Relaxed structures: amorphous SiO2/HfO2 with an oxide layer of 75% Th and 25% Li

Each slab has the added oxide between SiO2 below and HfO2 above. Learned potentials melted, quenched and relaxed it. DFT then relaxed only its middle, for up to 12 steps.

A slab (Hf24Li2O109Si24Th6), relaxed in r2SCAN:
165
Lattice="10.5 0 0 0 10.5 0 0 0 29" pbc="T T F"
O 0.076 7.246 5.027
O 2.615 6.814 5.203
O 3.907 4.44 5.607
O 7.717 6.801 5.556
O 5.443 2.107 5.694
O 6.523 4.466 5.745
O 1.752 9.341 5.669
O 5.176 6.732 5.845
Si 1.427 7.761 5.778
O 3.986 0.092 5.853
Si 3.738 6.014 6.035
Si 9.23 7.217 5.956
O 6.92 10.473 6.039
O 9.103 8.836 6.142
Si 5.208 3.607 6.17
Si 6.545 5.991 6.312
Si 5.449 0.635 6.373
Si 2.524 10.424 6.601
O 1.488 1.186 6.826
Si 8.323 10.082 6.81
O 9.348 0.839 7.012
O 10.342 3.313 7.04
O 9.539 5.99 7
O 1.266 7.563 7.395
Si 0.108 1.765 7.521
O 3.376 6.123 7.62
O 5.057 3.62 7.787
Si 10.142 4.735 7.821
O 5.37 0.556 7.992
O 6.45 5.825 7.963
O 2.964 9.984 8.119
O 7.96 9.428 8.236
O 1.083 5.178 8.431
Si 2.001 6.512 8.391
Si 5.653 4.68 8.85
Si 4.172 0.146 8.998
O 0.559 1.783 9.076
O 9.207 4.455 9.104
O 3.446 1.617 9.236
O 8.396 6.919 9.372
Si 7.948 8.476 9.576
O 4.345 4.875 9.797
Si 1.986 1.871 9.887
O 2.209 7.06 9.924
O 6.827 4.523 9.952
Si 8.214 5.398 9.96
O 6.443 8.309 10.143
O 2.088 3.406 10.443
O 4.479 9.926 10.352
O 8.936 9.121 10.684
Si 3.464 4.155 10.936
O 1.908 0.818 11.057
Si 5.276 8.784 11.164
O 8.566 5.449 11.521
Si 2.755 6.943 11.511
O 4.293 7.537 11.479
O 4.297 3.118 11.836
O 2.82 5.332 11.821
Li 0.775 3.874 11.973
Si 9.512 9.115 12.207
O 0.433 9.823 12.351
Si 1.27 0.71 12.538
O 5.909 9.384 12.492
O 0.483 2.129 12.842
O 1.946 7.442 12.794
O 9.594 7.565 12.765
Si 9.067 6.014 12.95
O 8.618 10.037 13.166
Si 4.956 3.229 13.324
O 10.377 5.089 13.322
O 6.276 2.283 13.379
Li 6.194 6.728 13.367
O 2.465 0.433 13.568
O 5.124 4.873 13.579
Hf 6.726 0.236 13.749
O 7.868 6.012 14.028
O 4.069 2.777 14.585
Th 10.019 2.961 14.89
Th 1.095 6.742 14.856
O 5.178 7.102 14.939
O 8.119 1.307 14.995
O 5.255 0.354 15.117
Si 4.803 5.534 15.084
O 7.363 9.271 15.162
O 0.296 0.926 15.297
Hf 9.305 10.046 15.398
O 0.173 8.576 15.471
Th 2.744 1.149 15.593
O 3.255 5.44 15.603
O 9.903 5.756 15.814
O 8.22 3.672 15.971
O 5.903 4.794 16.032
O 1.505 3.198 16.06
Hf 7.936 5.662 16.216
Th 6.326 2.355 16.257
Th 5.598 8.866 16.474
O 3.365 9.821 16.864
O 4.16 2.417 17.278
O 7.139 7.304 17.343
O 9.064 10.387 17.347
Hf 2.73 4.253 17.351
O 6.327 0.215 17.555
O 1.519 5.755 17.775
O 1.191 0.362 18.223
O 8.062 5.158 18.211
O 7.292 2.454 18.42
O 9.864 7.481 18.439
O 4.345 4.906 18.477
O 4.384 8.246 18.72
Hf 10.16 9.468 18.703
Hf 2.901 9.701 18.785
Hf 7.551 0.492 19.067
O 2.251 3.171 19.066
Hf 7.99 7.052 19.243
O 1.496 8.438 19.285
O 8.104 9.043 19.383
O 9.838 2.941 19.525
Hf 0.836 6.478 19.473
Th 4.651 2.601 19.648
Hf 4.46 6.511 19.641
Hf 0.918 1.833 19.699
Hf 8.124 3.899 19.733
O 9.784 0.367 20.117
O 5.997 0.641 20.21
O 2.852 0.676 20.163
O 9.536 5.685 20.208
O 6.339 6.231 20.157
O 2.648 5.931 20.264
O 6.26 3.663 20.445
O 0.952 1.869 21.849
O 4.443 1.868 21.848
O 7.949 1.864 21.846
O 0.956 7.116 21.83
O 4.439 7.117 21.831
O 7.949 7.11 21.828
O 0.951 4.587 22.041
O 4.451 4.587 22.042
O 7.95 4.582 22.032
O 0.953 9.84 22.032
O 4.449 9.841 22.032
O 7.951 9.837 22.025
Hf 2.701 0.46 22.329
Hf 6.201 0.454 22.324
Hf 9.702 0.454 22.325
Hf 2.7 5.704 22.32
Hf 6.201 5.698 22.315
Hf 9.701 5.697 22.315
Hf 0.95 3.117 23.436
Hf 4.45 3.117 23.435
Hf 7.95 3.115 23.432
Hf 0.952 8.364 23.416
Hf 4.449 8.366 23.417
Hf 7.951 8.363 23.411
O 2.7 1.821 23.811
O 6.201 1.819 23.802
O 9.7 1.817 23.804
O 2.699 7.071 23.795
O 6.199 7.07 23.782
O 9.702 7.067 23.783
O 2.701 9.514 23.848
O 6.203 9.51 23.843
O 9.699 9.507 23.841
O 2.7 4.266 23.855
O 6.204 4.263 23.854
O 9.697 4.262 23.853

A slab (Hf24Li2O109Si24Th6), relaxed in r2SCAN:
165
Lattice="10.5 0 0 0 10.5 0 0 0 29" pbc="T T F"
O 3.533 9.895 5.111
O 1.272 0.677 5.2
O 3.287 2.171 5.167
O 3.229 7.18 5.46
O 9.991 2.781 5.554
Si 2.821 0.724 5.714
O 2.45 4.68 5.677
O 9.232 0.253 5.903
O 5.011 3.895 5.854
Si 0.002 1.269 5.961
O 7.404 2.807 6.01
Si 3.462 3.5 6.074
Si 3.416 8.642 6.141
Si 2.376 6.126 6.372
Si 8.826 3.444 6.481
O 0.836 6.633 6.534
O 8.62 5.064 6.58
Si 6.089 3.212 6.858
O 1.993 8.897 6.937
O 7.237 9.408 7.028
O 4.726 8.61 7.074
Si 8.752 9.887 7.202
O 3.221 0.674 7.32
O 6.768 6.92 7.274
O 9.786 8.64 7.375
O 0.48 1.343 7.52
Si 0.744 7.982 7.464
O 5.498 1.942 7.68
O 3.233 3.182 7.673
Si 7.53 5.58 7.696
Si 6.188 8.374 7.692
O 6.457 4.384 7.909
O 3.021 6.167 7.886
O 9.069 2.975 8.023
Si 3.953 1.817 8.222
O 8.807 0.345 8.522
Si 9.789 1.639 8.581
O 1.161 7.607 8.997
O 8.186 5.851 9.157
Si 2.509 6.739 9.301
O 6.089 8.451 9.304
O 3.778 1.587 9.764
O 3.666 7.601 10.004
O 10.174 1.869 10.135
O 2.164 5.469 10.231
Si 4.999 8.359 10.502
Si 8.631 5.474 10.655
O 10.148 5.997 10.847
O 8.658 3.873 10.919
O 4.633 9.862 10.917
Si 3.997 0.804 11.151
Si 1.012 5.316 11.346
Si 9.831 2.858 11.392
O 0.746 3.728 11.609
O 7.744 6.157 11.805
O 5.591 7.561 11.775
O 2.533 0.709 11.851
O 4.964 1.711 12.043
Li 1.801 2.429 12.712
O 1.517 6.042 12.673
Si 6.846 7.125 12.731
O 2.003 8.75 12.656
O 9.551 2.209 12.821
O 5.79 4.016 13.037
Li 4.667 5.575 13.15
O 7.708 8.404 13.214
Si 2.34 10.25 13.203
Si 4.853 2.747 13.269
Si 2.01 7.359 13.5
O 3.305 3.215 13.587
O 1.182 0.519 14.004
O 3.503 6.968 13.963
O 3.745 10.28 13.979
O 6.276 6.403 14.061
O 5.471 2.093 14.651
O 0.94 7.532 14.685
Si 7.878 9.008 14.713
O 8.481 10.482 14.653
Th 9.977 1.583 14.971
O 0.766 3.615 15.075
Th 6.792 4.058 15.224
Hf 2.71 3.744 15.518
O 6.402 9.025 15.541
O 4.692 4.763 15.616
O 8.827 8.144 15.728
Th 4.697 0.315 15.906
Th 4.657 7.047 15.887
O 8.134 2.385 16.075
Th 10.443 6.307 16.116
O 8.338 5.362 16.199
O 2.971 1.957 16.339
O 2.32 5.571 16.364
O 3.494 8.926 16.428
O 6.505 0.437 17.736
O 6.573 3.789 17.814
O 6.484 7.01 17.787
Th 7.856 8.978 17.817
O 9.214 0.419 17.906
O 1.426 0.196 18.043
O 1.287 7.287 17.98
O 1.351 3.678 18.063
O 9.232 7 18.065
O 3.868 7.064 18.146
O 3.932 0.283 18.175
Hf 7.893 2.058 18.192
O 3.825 3.76 18.154
O 9.132 3.756 18.201
Hf 2.563 1.968 18.435
Hf 7.854 5.404 18.362
Hf 2.595 8.991 18.36
Hf 2.543 5.415 18.457
Hf 10.475 0.221 19.571
Hf 5.33 0.277 19.61
Hf 5.246 3.734 19.573
Hf 5.268 7.19 19.604
O 6.336 8.979 19.568
O 6.421 2.026 19.715
Hf 10.488 3.689 19.656
Hf 10.492 7.273 19.67
O 6.388 5.451 19.821
O 1.115 1.938 19.891
O 1.09 5.493 19.855
O 1.137 8.977 19.868
O 9.11 8.979 19.925
O 9.083 1.937 20.019
O 3.845 8.936 20.008
O 3.88 1.984 20.058
O 3.862 5.465 20.091
O 9.066 5.485 20.092
O 4.993 0.222 21.714
O 10.245 0.212 21.728
O 4.994 3.719 21.715
O 10.246 3.714 21.731
O 4.995 7.221 21.711
O 10.246 7.216 21.732
O 2.466 0.216 21.91
O 7.718 0.225 21.921
O 2.469 3.719 21.913
O 7.72 3.722 21.919
O 2.466 7.219 21.908
O 7.722 7.224 21.92
Hf 3.586 1.969 22.196
Hf 8.836 1.972 22.215
Hf 3.584 5.471 22.195
Hf 8.837 5.472 22.215
Hf 3.584 8.969 22.193
Hf 8.836 8.975 22.214
Hf 1.004 0.215 23.308
Hf 6.245 0.224 23.303
Hf 1.006 3.716 23.31
Hf 6.247 3.723 23.302
Hf 1.004 7.217 23.31
Hf 6.247 7.224 23.3
O 2.156 1.965 23.727
O 4.955 1.976 23.671
O 7.397 1.975 23.738
O 10.214 1.966 23.684
O 2.152 5.47 23.727
O 4.954 5.476 23.669
O 7.394 5.474 23.732
O 10.209 5.464 23.688
O 2.153 8.964 23.728
O 4.954 8.973 23.667
O 7.394 8.975 23.733
O 10.209 8.972 23.687

A slab (Hf24Li2O109Si24Th6), relaxed in r2SCAN:
165
Lattice="10.5 0 0 0 10.5 0 0 0 29" pbc="T T F"
O 6.418 1.572 5.203
O 6.151 4.342 5.229
O 4.098 6.416 5.204
O 1.29 6.825 5.248
O 9.166 7.465 5.348
O 8.534 3.008 5.376
O 7.341 9.453 5.51
O 0.769 2.7 5.775
Si 6.956 3.012 5.772
O 10.021 4.987 5.838
Si 5.498 5.743 5.836
O 6.619 6.899 5.78
O 4.811 10.078 5.768
Si 2.75 7.057 5.943
Si 6.309 0.128 5.962
Si 10.364 6.546 5.978
Si 7.791 7.989 6.063
O 2.642 0.963 6.233
Si 9.867 3.431 6.183
O 2.774 8.665 6.174
Si 3.431 10.082 6.597
Si 2.055 2.389 6.731
O 3.116 3.634 6.751
O 5.06 5.32 7.343
O 2.64 6.227 7.337
O 6.863 2.955 7.405
O 6.517 0.387 7.547
O 10.346 6.828 7.589
Si 3.524 4.917 7.696
O 8.091 8.083 7.67
O 9.66 3.035 7.758
O 3.594 10.123 8.203
O 1.585 2.335 8.289
Si 6.589 1.735 8.433
Si 9.029 7.041 8.509
O 8.13 5.674 8.683
Si 0.245 2.934 8.94
O 3.749 4.529 9.24
O 5.241 2.242 9.31
O 1.625 8.64 9.322
O 0.62 4.41 9.437
O 7.712 1.42 9.556
Si 2.986 9.489 9.578
O 9.534 7.911 9.783
Si 4.927 3.728 10.048
O 10.194 2.012 10.132
O 6.412 4.341 10.28
Si 7.658 5.474 10.294
Si 0.558 8.012 10.382
O 4.069 8.691 10.533
O 2.738 0.119 10.763
Si 8.777 1.563 10.763
Li 4.048 1.498 10.874
Si 0.329 5.045 10.901
O 0.952 6.538 10.857
O 7.096 6.802 10.859
Li 7.751 8.409 10.919
O 9.179 5.054 11.031
O 3.988 3.335 11.358
O 8.985 0.166 11.539
O 0.434 8.972 11.649
O 8.276 2.652 11.827
Si 3.768 9.713 11.83
O 1.339 4.253 11.925
O 4.878 0.344 12.137
Si 2.885 3.995 12.49
Si 9.729 9.59 12.523
O 8.511 8.514 12.73
O 3.62 5.303 13.071
O 3.166 9.032 13.134
Si 7.817 2.93 13.345
O 6.249 3.285 13.438
O 2.769 2.898 13.672
O 7.197 6.503 13.793
Si 7.419 8.104 13.912
O 6.194 9.121 13.888
O 10.338 9.959 13.938
O 7.977 1.52 14.194
O 8.754 3.912 14.234
Th 5.637 0.832 14.275
Th 5.369 5.286 14.495
O 3.546 0.51 15.261
O 0.249 7.237 15.369
O 8.207 8.175 15.371
Th 2.952 8.801 15.372
Th 9.057 5.79 15.614
O 4.418 7.102 15.649
Hf 10 9.081 15.738
Hf 8.965 2.304 15.918
Th 2.647 2.638 15.908
O 4.707 3.574 15.902
O 0.168 3.426 16.077
O 6.132 0.225 16.273
O 9.748 0.536 16.256
O 6.899 5.788 16.359
O 7.334 3.061 16.663
O 1.318 9.589 16.675
O 2.262 4.479 17.5
Th 5.662 7.225 17.705
O 3.99 9.027 17.715
O 4.155 1.91 17.816
O 9.662 5.267 17.802
O 9.559 8.979 17.837
O 1.544 1.865 17.911
Hf 5.716 3.413 17.874
Hf 5.385 0.143 18.082
O 9.518 2.116 18.066
O 4.775 5.229 18.123
Hf 0.201 0.252 18.162
Hf 0.503 3.721 18.206
O 6.697 9.286 18.687
O 6.535 1.607 18.832
O 7.4 6.942 19.061
O 2.064 6.987 19.125
O 7.23 3.989 19.248
Hf 3.124 5.256 19.343
Hf 2.979 1.88 19.53
Hf 8.616 5.474 19.522
Hf 2.954 8.687 19.513
Hf 8.464 8.717 19.464
O 1.723 10.362 19.467
Hf 8.235 2.189 19.582
O 1.829 3.648 19.814
O 4.291 0.168 19.939
O 9.357 0.19 19.855
O 4.393 3.457 19.909
O 4.478 7.236 19.913
O 9.708 3.698 20.003
O 9.689 7.161 20.054
O 3.219 1.887 21.611
O 8.469 1.887 21.614
O 3.219 5.389 21.611
O 8.469 5.388 21.613
O 3.219 8.887 21.61
O 8.469 8.886 21.613
O 0.496 1.884 21.813
O 5.748 1.886 21.809
O 0.496 5.384 21.811
O 5.748 5.385 21.808
O 0.497 8.885 21.81
O 5.747 8.887 21.807
Hf 4.636 0.138 22.095
Hf 9.886 0.132 22.098
Hf 4.635 3.637 22.094
Hf 9.884 3.634 22.099
Hf 4.635 7.136 22.093
Hf 9.884 7.134 22.098
Hf 1.972 1.884 23.198
Hf 7.221 1.885 23.198
Hf 1.972 5.383 23.198
Hf 7.221 5.385 23.198
Hf 1.973 8.883 23.197
Hf 7.22 8.886 23.197
O 0.827 0.133 23.623
O 3.269 0.136 23.567
O 6.076 0.137 23.62
O 8.518 0.135 23.571
O 0.827 3.634 23.626
O 3.267 3.636 23.566
O 6.076 3.637 23.622
O 8.517 3.637 23.572
O 0.828 7.134 23.623
O 3.268 7.136 23.569
O 6.077 7.137 23.62
O 8.518 7.136 23.573

A slab (Hf24Li2O109Si24Th6), relaxed in r2SCAN:
165
Lattice="10.5 0 0 0 10.5 0 0 0 29" pbc="T T F"
O 2.559 4.74 5.149
O 5.259 4.156 5.219
O 4.433 6.752 5.163
O 10.474 4.151 5.486
Si 4.066 5.213 5.597
O 2.59 8.597 5.596
O 5.955 1.586 5.704
O 5.133 9.379 5.659
O 7.864 3.404 5.897
O 10.284 9.016 5.874
Si 4.122 8.143 6.002
Si 6.244 3.152 6.083
Si 1.242 4.993 6.101
O 0.971 6.608 6.132
O 7.634 10.082 6.16
Si 6.064 0.06 6.317
Si 1.165 8.214 6.303
Si 9.262 3.897 6.561
Si 8.955 9.348 6.8
O 3.843 5.244 7.196
O 9.126 5.378 7.203
O 8.441 7.936 7.373
O 5.896 3.523 7.629
O 4.256 7.725 7.6
O 1.379 4.453 7.653
O 5.434 0.229 7.817
O 9.848 2.943 7.776
O 1.408 8.662 7.837
O 6.817 6.023 7.977
O 9.446 10.3 8.014
Si 8.358 6.497 8.053
Si 3.867 6.323 8.39
Si 6.134 4.733 8.691
Si 0.545 3.571 8.75
Si 2.257 8.518 9.23
O 2.689 6.926 9.304
O 3.46 9.648 9.298
Si 4.92 10.303 9.283
O 4.845 5.494 9.37
O 1.496 2.637 9.626
O 8.754 6.52 9.592
Si 9.449 10.407 9.656
O 10.443 4.587 9.831
O 6.952 4.046 9.878
O 8.066 0.706 10.036
O 6.062 9.373 10.123
O 0.257 0.628 10.242
O 5.329 1.101 10.242
O 9.412 8.971 10.439
Si 9.637 5.676 10.648
O 1.475 8.745 10.6
Si 6.694 0.326 10.777
Si 1.153 1.782 11.006
Li 5.809 7.82 11.281
Si 7.042 4.536 11.409
O 0.067 6.719 11.416
Si 0.113 8.371 11.418
O 8.628 4.883 11.643
O 6.209 5.936 11.649
O 2.528 1.555 11.795
O 0.091 2.456 12.053
O 6.85 0.298 12.352
O 3.916 4.769 12.501
O 6.674 3.53 12.575
Si 5.035 5.875 12.845
O 4.481 7.381 12.911
O 0.05 8.852 12.918
Li 2.131 5.259 13.324
Th 3.838 2.611 13.4
Si 10.123 2.334 13.619
O 8.478 2.001 13.666
Si 7.371 0.802 13.833
O 8.579 6.317 13.853
Hf 8.096 4.473 14.083
O 5.865 5.438 14.171
O 10.059 3.836 14.253
O 0.431 1.24 14.441
O 2.309 3.618 14.383
O 5.972 1.388 14.512
O 7.999 10.077 14.604
O 1.869 6.406 14.817
Th 9.199 8.181 14.783
Th 3.348 8.112 14.889
O 3.46 1.041 15.067
O 5.077 9.496 15.166
Si 4.949 0.523 15.568
O 7.621 4.4 15.904
Th 1.322 4.638 16.221
Hf 5.868 5.272 16.206
O 4.608 6.907 16.23
O 0.397 8.893 16.185
O 4.722 3.735 16.289
O 8.017 7.426 16.445
Th 1.037 0.658 16.486
O 2.822 8.838 17.025
O 5.257 0.977 17.079
O 0.233 2.755 17.106
O 10.486 5.994 17.5
O 2.703 1.305 17.87
O 2.649 3.953 17.888
O 2.577 6.494 17.934
Hf 1.025 7.839 17.86
O 6.056 8.779 17.933
O 9.765 0.569 17.978
Hf 4.294 2.766 18.037
O 6.276 5.927 18.14
Hf 4.295 7.825 18.209
Hf 7.625 7.661 18.335
O 6.299 2.831 18.654
O 9.658 8.045 18.737
Hf 9.949 2.548 18.999
O 1.204 9.448 19.116
Th 6.261 0.336 19.174
O 8.587 4.058 19.235
O 4.154 9.478 19.375
Hf 2.687 5.228 19.534
Hf 9.874 5.685 19.488
Hf 2.696 0.262 19.589
O 0.701 4.139 19.593
O 4.475 4.205 19.591
Hf 6.528 4.574 19.624
O 7.824 9.299 19.678
Hf 9.704 10.006 19.66
O 4.221 6.765 19.945
O 8.359 1.371 19.978
O 4.351 1.508 19.973
O 7.951 6.415 20.01
O 1.08 6.702 20.025
O 0.819 1.358 20.05
O 2.738 0.189 21.661
O 6.237 0.19 21.66
O 9.74 0.19 21.661
O 2.737 5.44 21.659
O 6.238 5.441 21.659
O 9.739 5.44 21.658
O 2.738 2.715 21.853
O 6.238 2.715 21.855
O 9.736 2.716 21.852
O 2.737 7.967 21.851
O 6.238 7.967 21.854
O 9.737 7.966 21.852
Hf 0.986 1.6 22.142
Hf 4.487 1.6 22.143
Hf 7.987 1.601 22.144
Hf 0.987 6.851 22.141
Hf 4.487 6.851 22.141
Hf 7.987 6.851 22.142
Hf 2.738 4.186 23.242
Hf 6.238 4.187 23.242
Hf 9.738 4.187 23.242
Hf 2.738 9.436 23.243
Hf 6.238 9.437 23.244
Hf 9.739 9.436 23.244
O 0.988 0.231 23.618
O 4.487 0.23 23.619
O 7.987 0.229 23.618
O 0.987 5.481 23.616
O 4.487 5.481 23.616
O 7.989 5.48 23.615
O 0.987 3.039 23.665
O 4.488 3.039 23.668
O 7.987 3.039 23.671
O 0.988 8.288 23.667
O 4.487 8.289 23.667
O 7.988 8.288 23.669

A slab (Hf24Li2O109Si24Th6), relaxed in r2SCAN:
165
Lattice="10.5 0 0 0 10.5 0 0 0 29" pbc="T T F"
O 8.712 0.802 5.212
O 0.924 1.578 5.327
O 3.571 0.845 5.379
O 3.072 6.178 5.368
O 9.361 3.34 5.454
O 2.744 3.464 5.468
O 6.132 10.405 5.61
O 8.337 8.736 5.653
Si 9.87 1.815 5.791
O 0.664 5.128 5.775
O 4.128 8.732 5.838
Si 2.43 1.911 5.896
O 8.807 6.131 5.863
Si 2.249 4.91 6.016
Si 7.721 10.218 5.955
Si 4.583 10.281 6.137
Si 9.651 4.77 6.197
Si 3.612 7.319 6.424
Si 8.448 7.494 6.694
O 4.711 6.505 7.302
O 9.931 1.533 7.395
O 7.008 7.413 7.388
O 2.352 7.602 7.434
O 2.51 1.845 7.523
O 2.392 4.998 7.641
O 7.852 10.403 7.568
O 4.439 0.126 7.74
O 9.295 4.494 7.77
O 9.434 7.773 7.972
O 7.606 2.42 8.064
Si 8.604 1.15 8.249
O 6.715 4.896 8.152
Si 6.062 6.389 8.162
Si 3.667 1.329 8.541
Si 7.96 3.932 8.523
Si 2.115 6.365 8.472
O 4.771 2.489 8.918
O 0.692 6.495 9.243
Si 9.904 7.451 9.448
O 3.15 6.525 9.724
O 5.744 6.807 9.696
O 2.875 0.584 9.761
O 8.924 0.807 9.8
O 8.424 4.113 10.1
O 8.688 6.721 10.22
O 10.226 8.88 10.172
O 4.241 8.87 10.348
Si 5.11 2.505 10.545
Si 4.388 7.229 10.497
O 3.916 3.547 10.917
Si 9.544 10.18 10.873
Si 3.701 10.286 10.905
Li 8.155 2.377 11.004
O 4.834 0.944 11.245
O 6.482 2.829 11.179
Si 8.535 5.404 11.164
O 0.061 0.494 11.789
O 10.019 5.322 11.832
O 8.274 9.717 11.784
O 4.385 6.873 12.079
Si 3.151 3.498 12.323
O 2.03 4.65 12.277
O 7.402 5.448 12.287
O 3.067 9.977 12.371
O 2.487 2.067 12.58
Si 0.612 5.002 12.939
Si 8.05 9.624 13.393
O 4.33 3.604 13.461
O 0.011 3.634 13.68
Th 2.854 8.034 13.705
O 6.742 0.06 13.761
Th 0.849 1.118 13.771
Th 4.649 0.933 13.871
Th 5.744 5.366 13.874
O 0.95 6.259 13.912
O 8.023 8.075 13.852
O 9.177 10.441 14.281
O 4.282 6.79 14.706
O 1.399 9.713 14.706
O 8.019 3.123 14.785
O 4.282 9.425 14.819
Si 9.566 3.449 15.053
O 3.012 1.916 15.201
O 10.219 2.055 15.648
O 2.134 4.382 15.718
O 6.568 6.385 15.747
Hf 8.174 7.514 15.818
O 9.859 4.805 15.903
Th 7.859 0.981 15.991
O 5.596 1.382 15.955
Si 3.297 3.316 15.96
O 4.727 4.155 16.026
Hf 1.126 6.064 16.022
O 10.181 7.649 16.019
O 2.265 7.745 16.046
O 7.106 9.077 16.229
Hf 0.854 9.169 16.635
Th 4.968 8.136 16.704
O 1.458 0.377 17.51
O 9.377 10.197 17.531
O 3.356 2.84 17.588
O 8.537 6.318 17.609
O 8.778 2.774 17.727
O 3.764 6.438 17.786
O 4.027 9.948 17.806
Hf 5.018 1.283 17.915
O 0.915 5.834 18.046
Hf 4.823 4.593 18.112
Hf 9.642 4.598 18.052
O 6.816 0.559 18.155
Hf 10.323 1.421 18.348
O 0.706 3.299 18.529
O 1.438 8.436 18.523
O 5.772 2.966 18.694
O 6.654 8.359 18.788
O 6.102 5.626 19.056
Hf 2.427 6.709 19.256
Hf 8.013 9.825 19.273
Hf 2.527 10.015 19.273
Hf 7.679 6.695 19.377
Hf 2.378 2.793 19.454
Li 7.532 2.828 19.51
O 3.395 4.679 19.648
O 3.798 1.249 19.722
O 1.232 1.137 19.83
O 9.014 1.077 19.839
O 8.935 4.912 19.836
O 9.062 8.237 19.87
O 3.548 8.271 19.89
O 2.512 2.985 21.472
O 7.766 3.003 21.471
O 2.517 6.474 21.478
O 7.769 6.503 21.47
O 2.511 9.998 21.481
O 7.763 9.992 21.479
O 5.04 2.994 21.659
O 10.289 2.996 21.673
O 5.042 6.491 21.661
O 10.296 6.497 21.67
O 5.035 9.995 21.675
O 10.29 9.994 21.686
Hf 3.92 1.246 21.962
Hf 9.177 1.246 21.964
Hf 3.921 4.741 21.956
Hf 9.176 4.749 21.957
Hf 3.928 8.24 21.959
Hf 9.176 8.244 21.969
Hf 1.26 2.992 23.061
Hf 6.505 2.998 23.052
Hf 1.26 6.488 23.063
Hf 6.51 6.494 23.052
Hf 1.261 9.992 23.069
Hf 6.508 9.996 23.06
O 2.55 1.245 23.438
O 7.796 1.252 23.426
O 2.55 4.732 23.432
O 7.797 4.753 23.423
O 2.552 8.236 23.426
O 7.8 8.245 23.435
O 0.109 1.247 23.494
O 5.358 1.251 23.485
O 0.107 4.747 23.49
O 5.355 4.745 23.481
O 0.112 8.238 23.499
O 5.361 8.242 23.483

A slab (Hf24Li2O109Si24Th6), relaxed in r2SCAN:
165
Lattice="10.5 0 0 0 10.5 0 0 0 29" pbc="T T F"
O 4.519 5.859 5.078
O 6.736 7.377 5.217
O 4.384 8.617 5.179
O 4.951 3.143 5.412
O 5.227 0.574 5.614
O 8.844 5.83 5.555
Si 5.155 7.275 5.601
O 8.979 3.137 5.754
O 2.621 10.382 5.866
O 0.638 4.596 6.011
Si 4.517 4.554 6.069
Si 4.161 9.939 6.086
Si 8.043 7.101 6.151
O 9.036 8.365 6.213
O 8.569 0.456 6.26
O 1.422 2.11 6.321
Si 9.541 4.578 6.27
Si 5.426 1.963 6.429
Si 8.461 1.982 6.776
O 3.075 4.313 6.762
Si 1.598 0.597 6.902
Si 1.624 3.633 6.876
O 6.899 2.22 6.995
Si 9.264 9.726 7.05
O 0.322 10.137 7.095
O 5.689 4.797 7.176
O 5.017 7.252 7.227
O 7.51 6.721 7.649
O 4.37 9.854 7.725
O 4.508 1.939 7.783
O 9.303 4.631 7.904
Si 6.006 6.187 7.948
O 9.339 2.092 8.157
O 2.257 0.732 8.381
O 1.1 3.578 8.429
O 8.564 9.489 8.517
Si 3.866 0.668 8.567
Si 10.008 3.449 8.789
O 5.612 6.071 9.488
O 4.133 0.923 10.14
Si 8.305 9.01 10.079
O 7.467 7.62 10.286
O 10.119 3.577 10.382
Si 6.221 6.73 10.847
O 7.539 10.222 10.824
O 9.665 8.689 10.963
O 10.318 1.122 11.155
O 2.206 2.526 11.223
Si 3.813 2.1 11.312
Si 0.548 2.519 11.34
O 4.813 3.416 11.294
Li 8.957 4.641 11.722
O 6.67 5.375 11.699
O 5.209 7.653 11.677
O 7.468 2.878 11.851
Si 6.194 3.842 12.092
O 9.924 6.201 12.121
Si 9.779 7.761 12.324
Th 8.475 0.882 12.458
O 4.333 1.255 12.557
O 0.032 3.177 12.747
Li 0.906 5.256 12.714
Th 4.596 9.593 12.701
O 8.421 8.217 13.207
O 0.445 8.315 13.306
O 2.496 9.687 13.255
O 6.613 10.315 13.523
O 5.989 3.87 13.747
O 0.01 0.392 13.94
O 2.142 4.498 13.9
Si 1.086 9.627 14.042
O 2.764 1.721 14.52
O 7.621 1.855 14.742
Th 0.871 2.672 14.792
Si 8.242 7.915 14.789
Si 6.485 2.975 15.008
O 4.175 6.124 14.978
Si 2.744 5.35 15.126
O 8.229 6.329 15.151
O 4.396 10.113 15.192
O 6.751 8.411 15.317
Hf 6.486 0.099 15.503
Si 3.801 1.132 15.538
O 5.265 1.937 15.492
O 1.609 6.454 15.469
O 9.483 8.484 15.685
O 1.339 9.566 15.698
Th 6.03 6.229 16.114
O 10.287 4.178 16.162
O 6.79 3.954 16.253
O 2.881 4.244 16.36
O 10.333 1.598 16.637
Th 10.306 6.407 16.647
O 7.977 10.253 16.704
Hf 10.079 10.181 16.902
O 3.196 1.056 17.012
Th 3.072 9.247 17.527
O 5.522 10.291 17.642
O 8.092 7.308 17.845
O 5.19 5.064 17.926
O 1.503 7.605 17.931
O 5.237 7.673 17.878
Hf 10.127 3.291 17.969
O 8.298 2.279 18.159
O 5.119 2.533 18.211
Hf 3.406 3.643 18.204
O 1.581 2.725 18.326
Hf 7.033 9.068 18.326
O 1.083 10.293 18.324
O 8.641 4.776 18.376
Hf 6.804 3.701 18.507
O 0.587 5.133 18.545
O 9.045 9.89 18.802
Hf 5.059 0.987 19.529
O 3.223 5.167 19.483
Hf 4.97 6.408 19.547
O 3.377 10.374 19.5
Hf 1.706 1.18 19.617
Hf 8.362 6.367 19.635
Hf 1.573 6.51 19.599
Hf 8.423 1.035 19.725
O 6.665 5.155 19.931
O 6.73 10.347 19.884
O 10.252 2.069 20.023
O 3.376 2.357 20.091
O 10.188 7.267 20.107
O 3.329 7.627 20.058
O 6.782 7.697 20.054
O 6.759 2.381 20.151
O 1.521 6.412 21.742
O 5.014 6.407 21.746
O 8.513 6.409 21.743
O 1.524 1.156 21.767
O 5.017 1.154 21.768
O 8.511 1.154 21.768
O 1.523 8.939 21.94
O 5.026 8.937 21.943
O 8.521 8.937 21.941
O 1.521 3.682 21.952
O 5.016 3.68 21.962
O 8.517 3.679 21.957
Hf 10.269 2.568 22.249
Hf 3.273 7.82 22.222
Hf 6.771 7.819 22.224
Hf 10.272 7.822 22.22
Hf 3.268 2.565 22.254
Hf 6.766 2.566 22.255
Hf 1.52 5.16 23.331
Hf 5.017 5.16 23.338
Hf 8.518 5.16 23.333
Hf 1.524 10.398 23.344
Hf 5.024 10.398 23.347
Hf 8.521 10.398 23.346
O 3.27 1.192 23.728
O 6.766 1.194 23.729
O 10.271 1.194 23.719
O 3.266 6.452 23.699
O 6.766 6.453 23.701
O 10.268 6.452 23.692
O 3.265 4.01 23.774
O 6.769 4.013 23.772
O 10.271 4.013 23.767
O 3.274 9.248 23.758
O 6.775 9.249 23.763
O 10.273 9.25 23.758
